Relaxed structures: Fm-3m TiN(100) on Cmc21 WP2(010)

11 cells of TiN(100) on 6 of WP2(010), with [012] along [100]; the film is strained by +1.0% and −4.9% in the plane and +0.8% along its normal. The learned potential PET-MAD placed the film on the substrate, for up to three pairs of terminations. DFT then relaxed up to 6 Å on each side of the interface, with the rest of the substrate held and the rest of the film rigid, and the same atoms of each slab alone.

The interface (66 N, 72 P, 66 Ti and 36 W atoms), relaxed in r2SCAN+rVV10:
240
Lattice="-9.5147 0 0 -3.1716 -9.9445 0 0 0 43.2" pbc="T T F"
P -11.097 -6.155 7.13
P -7.925 -6.155 7.13
P -4.753 -6.155 7.13
P -7.925 -1.183 7.13
P -4.753 -1.183 7.13
P -1.582 -1.183 7.13
P -11.097 -9.38 8.498
P -7.925 -9.38 8.498
P -4.753 -9.38 8.498
W -9.511 -7.444 8.539
W -6.339 -7.444 8.539
W -3.168 -7.444 8.539
P -7.925 -4.407 8.498
P -4.753 -4.407 8.498
P -1.582 -4.407 8.498
W -9.511 -2.472 8.539
W -6.339 -2.472 8.539
W -3.168 -2.472 8.539
P -11.096 -6.862 10.274
P -7.925 -6.862 10.274
P -4.753 -6.862 10.274
P -7.925 -1.89 10.274
P -4.753 -1.89 10.274
P -1.582 -1.89 10.274
W -9.511 -4.973 10.436
W -6.34 -4.973 10.436
W -3.168 -4.973 10.436
W -9.511 -0.001 10.436
W -6.34 -0.001 10.436
W -3.168 -0.001 10.436
P -11.098 -8.486 11.672
P -7.926 -8.486 11.672
P -4.755 -8.486 11.672
P -7.926 -3.514 11.672
P -4.755 -3.514 11.672
P -1.583 -3.514 11.672
P -9.515 -5.964 12.764
P -6.343 -5.964 12.764
P -3.172 -5.964 12.764
P -9.515 -0.991 12.764
P -6.343 -0.991 12.764
P -3.172 -0.991 12.764
W -11.101 -7.462 13.962
W -7.929 -7.462 13.962
W -4.757 -7.462 13.962
W -7.929 -2.49 13.962
W -4.757 -2.49 13.962
W -1.586 -2.49 13.962
P -9.515 -9.362 14.227
P -6.343 -9.362 14.227
P -3.172 -9.362 14.227
P -9.515 -4.39 14.227
P -6.343 -4.39 14.227
P -3.172 -4.39 14.227
P -9.515 -6.876 15.777
P -6.343 -6.876 15.777
P -3.172 -6.876 15.777
P -9.515 -1.904 15.777
P -6.343 -1.904 15.777
P -3.172 -1.904 15.777
W -11.101 -4.976 16.042
W -7.929 -4.976 16.042
W -4.757 -4.976 16.042
W -7.929 -0.004 16.042
W -4.757 -0.004 16.042
W -1.586 -0.004 16.042
P -9.515 -8.45 17.24
P -6.343 -8.45 17.24
P -3.172 -8.45 17.24
P -9.515 -3.478 17.24
P -6.343 -3.478 17.24
P -3.172 -3.478 17.24
P -11.113 -5.994 18.321
P -7.931 -6 18.312
P -4.756 -6.004 18.32
P -7.932 -1.039 18.346
P -4.772 -1.026 18.343
P -1.59 -1.035 18.335
W -9.529 -7.469 19.543
W -6.337 -7.481 19.555
W -3.174 -7.49 19.568
W -9.515 -2.505 19.602
W -6.355 -2.507 19.608
W -3.186 -2.497 19.576
P -7.962 -4.406 19.747
P -4.769 -4.399 19.733
P -1.618 -4.394 19.743
P -11.061 -9.385 19.766
P -7.922 -9.369 19.765
P -4.749 -9.388 19.768
P -11.129 -6.923 21.431
P -7.965 -6.886 21.355
P -4.768 -6.923 21.441
P -1.595 -1.914 21.44
W -9.592 -4.986 21.495
W -6.366 -5 21.455
W -3.216 -5 21.473
P -4.753 -1.926 21.497
W -9.469 -0.033 21.511
W -6.306 -0.008 21.54
W -3.174 0 21.542
P -7.901 -1.94 21.555
P -4.67 -8.697 22.809
P -11.012 -8.613 22.847
P -7.849 -8.471 22.834
P -8.006 -3.796 22.82
P -4.824 -3.697 22.811
P -1.741 -3.609 22.827
Ti -3.672 -9.108 25.115
Ti -10.344 -8.226 25.317
Ti -7.453 -7.363 25.297
N -2.671 -7.296 25.349
N -9.279 -6.413 25.29
N -6.385 -5.512 25.297
Ti -8.229 -4.568 25.308
Ti -5.321 -3.668 25.336
Ti -2.443 -2.812 25.309
N -4.349 -1.877 25.332
N -1.477 -0.986 25.302
N -8.431 -9.149 25.423
N -5.569 -8.21 25.419
Ti -4.532 -6.407 25.429
Ti -11.134 -5.501 25.414
N -3.485 -4.61 25.374
N -10.088 -3.697 25.421
N -7.21 -2.759 25.391
Ti -9.118 -1.868 25.42
Ti -6.235 -0.975 25.422
N -8.125 -0.091 25.368
Ti -3.344 -0.104 25.391
N -3.656 -9.121 27.412
N -10.287 -8.213 27.437
N -7.401 -7.313 27.423
N -4.519 -6.407 27.427
N -11.144 -5.511 27.428
N -8.259 -4.603 27.43
N -5.372 -3.701 27.445
N -2.479 -2.791 27.426
N -9.116 -1.885 27.427
N -6.24 -0.983 27.437
N -3.362 -0.085 27.426
Ti -8.416 -9.108 27.483
Ti -5.53 -8.222 27.469
Ti -2.647 -7.337 27.462
Ti -9.262 -6.414 27.455
Ti -6.405 -5.506 27.458
Ti -3.503 -4.587 27.47
Ti -10.122 -3.698 27.477
Ti -7.231 -2.809 27.479
Ti -4.351 -1.901 27.476
Ti -1.479 -0.972 27.458
Ti -8.132 -0.062 27.479
Ti -4.52 -6.412 29.547
Ti -11.137 -5.505 29.547
N -8.407 -9.123 29.62
Ti -3.647 -9.12 29.585
Ti -10.29 -8.218 29.56
N -5.525 -8.219 29.614
Ti -7.41 -7.314 29.565
N -2.644 -7.312 29.609
N -9.273 -6.409 29.606
N -6.387 -5.507 29.608
Ti -8.249 -4.602 29.563
N -3.5 -4.603 29.613
N -10.134 -3.697 29.619
Ti -5.375 -3.697 29.557
N -7.252 -2.79 29.616
Ti -2.499 -2.794 29.561
Ti -9.132 -1.886 29.552
N -4.367 -1.888 29.614
Ti -6.242 -0.983 29.564
N -1.485 -0.984 29.606
N -8.12 -0.081 29.613
Ti -3.35 -0.082 29.554
Ti -8.406 -9.121 31.729
N -3.647 -9.122 31.698
N -10.279 -8.217 31.698
Ti -5.523 -8.217 31.729
N -7.395 -7.314 31.698
Ti -2.64 -7.313 31.729
Ti -9.271 -6.409 31.729
N -4.512 -6.409 31.698
N -11.144 -5.505 31.698
Ti -6.388 -5.505 31.729
N -8.26 -4.601 31.698
Ti -3.505 -4.601 31.729
Ti -10.136 -3.696 31.729
N -5.377 -3.697 31.698
Ti -7.253 -2.793 31.729
N -2.494 -2.793 31.698
N -9.125 -1.889 31.698
Ti -4.37 -1.888 31.729
N -6.242 -0.985 31.698
Ti -1.486 -0.984 31.729
Ti -8.118 -0.08 31.729
N -3.359 -0.081 31.698
N -8.407 -9.122 33.84
Ti -3.651 -9.123 33.819
Ti -10.283 -8.218 33.819
N -5.523 -8.218 33.84
Ti -7.399 -7.314 33.819
N -2.64 -7.314 33.84
N -9.272 -6.41 33.84
Ti -4.516 -6.41 33.819
Ti -11.148 -5.506 33.819
N -6.388 -5.506 33.84
Ti -8.264 -4.602 33.819
N -3.505 -4.602 33.84
N -10.137 -3.698 33.84
Ti -5.381 -3.698 33.819
N -7.253 -2.794 33.84
Ti -2.498 -2.794 33.819
Ti -9.13 -1.89 33.819
N -4.37 -1.89 33.84
Ti -6.246 -0.986 33.819
N -1.487 -0.986 33.84
N -8.118 -0.082 33.84
Ti -3.363 -0.082 33.819
Ti -8.406 -9.123 35.839
Ti -5.523 -8.219 35.839
Ti -2.64 -7.315 35.839
Ti -9.271 -6.411 35.839
Ti -6.388 -5.506 35.839
Ti -3.505 -4.603 35.839
Ti -10.136 -3.699 35.839
Ti -7.253 -2.794 35.839
Ti -4.37 -1.89 35.839
Ti -1.486 -0.986 35.839
Ti -8.118 -0.082 35.839
N -3.648 -9.121 36.042
N -10.279 -8.217 36.042
N -7.396 -7.313 36.042
N -4.513 -6.409 36.042
N -11.144 -5.505 36.042
N -8.261 -4.601 36.042
N -5.377 -3.696 36.042
N -2.494 -2.793 36.042
N -9.126 -1.888 36.042
N -6.242 -0.984 36.042
N -3.359 -0.08 36.042

The strained slab of Fm-3m TiN(100) alone (66 N and 66 Ti atoms), relaxed in r2SCAN+rVV10:
132
Lattice="-9.5147 0 0 -3.1716 -9.9445 0 0 0 24" pbc="T T F"
N -8.415 -9.122 6.631
N -5.532 -8.218 6.631
N -2.649 -7.314 6.631
N -9.28 -6.41 6.631
N -6.397 -5.505 6.631
N -3.514 -4.601 6.631
N -10.145 -3.697 6.631
N -7.262 -2.793 6.631
N -4.379 -1.889 6.631
N -1.496 -0.985 6.631
N -8.127 -0.081 6.631
Ti -3.658 -9.122 6.817
Ti -10.289 -8.218 6.817
Ti -7.406 -7.314 6.817
Ti -4.523 -6.41 6.817
Ti -11.154 -5.506 6.817
Ti -8.271 -4.602 6.817
Ti -5.388 -3.697 6.817
Ti -2.505 -2.793 6.817
Ti -9.136 -1.889 6.817
Ti -6.253 -0.985 6.817
Ti -3.37 -0.081 6.817
Ti -8.415 -9.122 8.845
N -3.658 -9.122 8.803
N -10.289 -8.217 8.803
Ti -5.532 -8.217 8.845
N -7.406 -7.314 8.803
Ti -2.649 -7.314 8.845
Ti -9.28 -6.409 8.845
N -4.522 -6.409 8.803
N -11.154 -5.505 8.803
Ti -6.397 -5.505 8.845
N -8.271 -4.601 8.803
Ti -3.514 -4.601 8.845
Ti -10.145 -3.697 8.845
N -5.388 -3.697 8.803
Ti -7.262 -2.793 8.845
N -2.504 -2.793 8.803
N -9.136 -1.889 8.803
Ti -4.378 -1.889 8.845
N -6.252 -0.985 8.803
Ti -1.495 -0.985 8.845
Ti -8.127 -0.081 8.845
N -3.369 -0.081 8.803
Ti -3.657 -9.121 10.897
Ti -10.289 -8.217 10.898
Ti -7.406 -7.313 10.898
Ti -4.522 -6.409 10.898
Ti -11.154 -5.505 10.898
Ti -8.271 -4.601 10.897
Ti -5.388 -3.697 10.898
Ti -2.504 -2.793 10.898
Ti -9.136 -1.889 10.898
Ti -6.252 -0.985 10.898
Ti -3.369 -0.081 10.897
N -8.415 -9.121 10.972
N -5.531 -8.217 10.972
N -2.648 -7.313 10.972
N -9.279 -6.409 10.972
N -6.396 -5.505 10.972
N -3.513 -4.601 10.972
N -10.144 -3.697 10.972
N -7.261 -2.793 10.972
N -4.378 -1.889 10.972
N -1.495 -0.985 10.972
N -8.126 -0.081 10.972
Ti -8.415 -9.121 13.082
N -3.656 -9.122 13.051
N -10.288 -8.217 13.051
Ti -5.532 -8.217 13.082
N -7.404 -7.313 13.051
Ti -2.649 -7.313 13.082
Ti -9.28 -6.409 13.082
N -4.521 -6.409 13.051
N -11.153 -5.505 13.051
Ti -6.397 -5.505 13.082
N -8.269 -4.601 13.051
Ti -3.514 -4.6 13.082
Ti -10.145 -3.696 13.082
N -5.386 -3.697 13.051
Ti -7.262 -2.792 13.082
N -2.503 -2.793 13.051
N -9.134 -1.889 13.051
Ti -4.379 -1.888 13.082
N -6.251 -0.985 13.051
Ti -1.495 -0.984 13.082
Ti -8.127 -0.08 13.082
N -3.368 -0.081 13.051
N -8.416 -9.122 15.193
Ti -3.66 -9.122 15.172
Ti -10.292 -8.218 15.172
N -5.532 -8.218 15.193
Ti -7.408 -7.314 15.172
N -2.649 -7.314 15.193
N -9.281 -6.41 15.193
Ti -4.525 -6.41 15.172
Ti -11.157 -5.506 15.172
N -6.397 -5.506 15.193
Ti -8.274 -4.602 15.172
N -3.514 -4.602 15.193
N -10.146 -3.698 15.193
Ti -5.39 -3.698 15.172
N -7.262 -2.794 15.193
Ti -2.507 -2.794 15.172
Ti -9.139 -1.89 15.172
N -4.379 -1.89 15.193
Ti -6.255 -0.986 15.172
N -1.496 -0.986 15.193
N -8.127 -0.082 15.193
Ti -3.372 -0.082 15.172
Ti -8.415 -9.123 17.192
Ti -5.532 -8.219 17.192
Ti -2.649 -7.314 17.192
Ti -9.28 -6.41 17.192
Ti -6.397 -5.506 17.192
Ti -3.514 -4.602 17.192
Ti -10.145 -3.698 17.192
Ti -7.262 -2.794 17.192
Ti -4.379 -1.89 17.192
Ti -1.495 -0.986 17.192
Ti -8.127 -0.082 17.192
N -3.657 -9.121 17.395
N -10.288 -8.217 17.395
N -7.405 -7.313 17.395
N -4.521 -6.409 17.395
N -11.153 -5.505 17.395
N -8.27 -4.601 17.395
N -5.386 -3.696 17.395
N -2.503 -2.792 17.395
N -9.135 -1.888 17.395
N -6.251 -0.984 17.395
N -3.368 -0.08 17.395
